Relaxed point defects in Al5Ta3Ru8 (I4/mmm)

Each is one defect in a periodic cell, named by the atoms that it adds and removes. Nearby atoms may have rearranged, and its site needn't be the most stable one. Unless it was free, the lattice is the bulk crystal's, which may come from another functional.

One Ta vacancy (Al25Ru40Ta14), relaxed in r2SCAN:
79
Lattice="9.1461 3.0487 -6.1143 -3.0487 9.1461 -6.1143 -3.0487 9.1461 6.1143" pbc="T T T"
Ta 6.097 9.172 -9.138
Ta 3.075 12.196 -9.138
Ru 4.558 7.633 -7.626
Ru 1.531 10.643 -7.632
Ru 4.566 10.664 -7.572
Ru 1.536 13.734 -7.626
Ru 4.567 13.726 -7.572
Ru 4.546 16.761 -7.632
Al 3.049 6.097 -6.114
Ta 6.105 6.095 -6.114
Al -0.001 9.139 -6.114
Al 3.035 9.124 -6.114
Al 6.102 9.134 -6.114
Ta -0.002 12.187 -6.114
Al 3.036 12.19 -6.114
Al 3.027 15.258 -6.114
Al 3.042 18.293 -6.114
Ru 4.566 10.664 -4.657
Ru 4.567 13.726 -4.657
Ru 7.652 4.547 -4.597
Ru 4.567 4.553 -4.59
Ru -1.554 7.648 -4.597
Ru 1.53 7.642 -4.59
Ru 4.558 7.633 -4.603
Ru -1.551 10.641 -4.597
Ru 1.531 10.643 -4.597
Ru -1.545 13.725 -4.59
Ru 1.536 13.734 -4.603
Ru 1.545 16.762 -4.59
Ru 4.546 16.761 -4.597
Ru 1.551 19.846 -4.597
Al -0.018 6.112 -3.075
Ta 3.049 6.097 -3.057
Al 6.115 6.082 -3.075
Ta 6.097 9.172 -3.091
Al -0.015 12.177 -3.075
Ta 3.075 12.196 -3.091
Ta 0 15.244 -3.057
Al 0.015 18.31 -3.075
Al 3.034 3.031 -3.039
Ta -0.026 9.145 -3.024
Al 3.064 9.164 -3.039
Ta -3.048 12.169 -3.024
Al 3.067 15.229 -3.039
Al -3.067 15.259 -3.039
Al -3.049 9.146 -2.938
Ru 1.498 1.495 -1.517
Ru -1.497 4.58 -1.517
Ru 1.504 4.579 -1.525
Ru -1.518 7.615 -1.457
Ru 1.513 7.607 -1.511
Ru 4.594 7.616 -1.525
Ru -1.518 10.677 -1.457
Ru 1.518 10.698 -1.517
Ru 4.599 10.7 -1.517
Ru -1.51 13.708 -1.511
Ru 1.518 13.699 -1.525
Ru 4.603 13.693 -1.517
Ru -4.603 16.794 -1.517
Ru -1.518 16.788 -1.525
Al 0 0 0
Al 0.007 3.048 0
Al 0.022 6.083 0
Al 3.049 6.097 0
Al 0.012 9.151 0
Ta 3.051 9.154 0
Al -3.054 12.207 0
Al 0.014 12.217 0
Al 3.049 12.202 0
Ta -3.056 15.246 0
Ru -1.497 4.58 1.517
Ru -1.518 7.615 1.457
Ru 1.513 7.607 1.511
Ru -1.518 10.677 1.457
Ru 1.518 10.698 1.517
Ru -1.51 13.708 1.511
Al -3.049 9.146 2.938
Ta -0.026 9.145 3.024
Ta -3.048 12.169 3.024

One Ru vacancy (Al25Ru39Ta15), relaxed in r2SCAN:
79
Lattice="9.1461 3.0487 -6.1143 -3.0487 9.1461 -6.1143 -3.0487 9.1461 6.1143" pbc="T T T"
Ta 6.096 9.149 -9.172
Ta 3.048 12.193 -9.163
Ru 4.559 7.641 -7.627
Ru 1.534 10.651 -7.617
Ru 4.557 10.654 -7.622
Ru 1.519 13.717 -7.604
Ru 4.56 13.738 -7.63
Ru 4.578 16.728 -7.649
Al 3.048 6.1 -6.113
Ta 6.1 6.102 -6.111
Al 3.052 9.139 -6.121
Al 6.102 9.144 -6.114
Al -0.008 9.153 -6.107
Ta -0.033 12.165 -6.084
Al 3.047 12.201 -6.113
Al 3.044 15.241 -6.117
Al 3.043 18.282 -6.128
Ru 7.653 4.548 -4.601
Ru 4.551 4.557 -4.594
Ru 1.53 7.648 -4.604
Ru 4.554 7.64 -4.601
Ru -1.548 7.653 -4.607
Ru 1.535 10.646 -4.61
Ru 4.561 10.649 -4.602
Ru -1.551 13.733 -4.609
Ru 1.533 13.729 -4.6
Ru 4.554 13.739 -4.6
Ru 4.558 16.747 -4.605
Ru 1.543 16.751 -4.605
Ru 1.553 19.847 -4.606
Al 0.001 6.102 -3.101
Ta 3.043 6.1 -3.054
Al 6.097 6.095 -3.094
Ta 6.103 9.14 -3.058
Ta -0.037 9.18 -3.09
Ta -3.016 12.16 -3.085
Al -0.003 12.194 -3.109
Ta 3.049 12.196 -3.055
Al 6.087 12.183 -3.105
Ta 0.003 15.247 -3.057
Al 0.004 18.298 -3.102
Al 3.056 3.055 -3.002
Al 3.045 9.147 -3.013
Al -3.045 9.151 -3.009
Al -3.049 15.241 -3.009
Al 3.047 15.242 -3.015
Ru 1.503 1.503 -1.503
Ru -1.504 4.592 -1.512
Ru 1.502 4.586 -1.504
Ru -1.507 7.615 -1.52
Ru 1.482 7.628 -1.534
Ru 4.589 7.599 -1.515
Ru -1.5 10.696 -1.509
Ru 1.493 10.691 -1.523
Ru 4.59 10.682 -1.518
Ru -1.501 13.692 -1.521
Ru 1.507 13.702 -1.509
Ru 4.607 13.697 -1.499
Ru -4.592 16.798 -1.501
Ru -1.506 16.789 -1.512
Al 0.007 3.039 0.009
Al -0.007 6.104 -0.011
Al 3.046 6.101 -0.002
Ta -3.049 9.148 0.007
Al -0.001 9.145 -0.002
Ta 3.046 9.149 -0.003
Al -3.052 12.196 -0.001
Al 0.012 12.205 0.001
Al 3.044 12.182 -0.01
Al 6.09 12.186 -0.004
Ta -3.042 15.24 -0.005
Ru -1.494 4.579 1.51
Ru -1.501 7.603 1.513
Ru 1.504 7.61 1.51
Ru -1.502 10.693 1.522
Ru 1.501 10.695 1.513
Ru -1.504 13.695 1.513
Ta 0.006 9.145 3.06
Ta -3.051 12.201 3.06

One Al vacancy (Al24Ru40Ta15), relaxed in r2SCAN:
79
Lattice="9.1461 3.0487 -6.1143 -3.0487 9.1461 -6.1143 -3.0487 9.1461 6.1143" pbc="T T T"
Ta 6.112 9.124 -9.153
Ta 3.065 12.211 -9.189
Al 6.097 12.19 -9.129
Ru 4.548 7.637 -7.625
Ru 1.549 10.655 -7.625
Ru 4.557 10.652 -7.629
Ru 1.549 13.739 -7.626
Ru 4.553 13.743 -7.627
Ru 4.554 16.741 -7.628
Al 3.049 6.101 -6.114
Ta 6.124 6.097 -6.114
Al -0.003 9.146 -6.114
Al 3.049 9.146 -6.114
Al 6.1 9.146 -6.114
Ta -0.027 12.195 -6.114
Al 3.049 12.191 -6.114
Al 3.046 15.244 -6.114
Al 3.046 18.288 -6.114
Al 3.049 21.334 -6.114
Ru 4.548 4.553 -4.602
Ru 7.66 4.556 -4.617
Ru -1.544 7.627 -4.599
Ru 1.541 7.64 -4.6
Ru 4.548 7.637 -4.603
Ru -1.563 10.654 -4.618
Ru 1.549 10.655 -4.603
Ru 4.557 10.652 -4.6
Ru -1.563 13.737 -4.617
Ru 1.549 13.739 -4.602
Ru 4.553 13.743 -4.602
Ru 1.544 16.742 -4.597
Ru 4.554 16.741 -4.6
Ru 1.547 19.824 -4.598
Al 0 6.102 -3.1
Al 6.099 6.096 -3.119
Ta 6.112 9.124 -3.076
Ta -0.015 9.168 -3.076
Ta -3.049 12.195 -3.089
Al -0.002 12.196 -3.119
Al 6.097 12.19 -3.1
Ta -0.017 15.227 -3.075
Al 0 18.292 -3.102
Al 3.047 3.05 -2.995
Ta 3.032 6.081 -3.04
Al 3.049 9.146 -3.012
Ta 3.065 12.211 -3.04
Al -3.048 15.248 -3.014
Al 3.051 15.242 -2.995
Ru 1.486 1.508 -1.497
Ru -1.486 4.589 -1.497
Ru 1.486 4.59 -1.498
Ru -1.505 7.617 -1.515
Ru 1.502 7.615 -1.516
Ru 4.592 7.595 -1.517
Ru -1.505 10.698 -1.514
Ru 1.505 10.697 -1.517
Ru 4.596 10.678 -1.516
Ru -1.505 13.696 -1.512
Ru 1.499 13.7 -1.512
Ru 4.612 13.702 -1.498
Ru -4.593 16.773 -1.515
Ru -1.508 16.786 -1.515
Al 0 6.105 0
Al 3.041 6.101 0
Ta 3.049 9.146 0
Ta -3.048 9.154 0
Al 0.003 9.151 0
Al -3.049 12.195 0
Al 0.002 12.194 0
Al 3.056 12.191 0
Ta -3.049 15.236 0
Ru -1.486 4.589 1.497
Ru -1.505 7.617 1.515
Ru 1.502 7.615 1.516
Ru -1.505 10.698 1.514
Ru 1.505 10.697 1.517
Ru -1.505 13.696 1.512
Ta -0.015 9.168 3.076
Ta -3.049 12.195 3.089
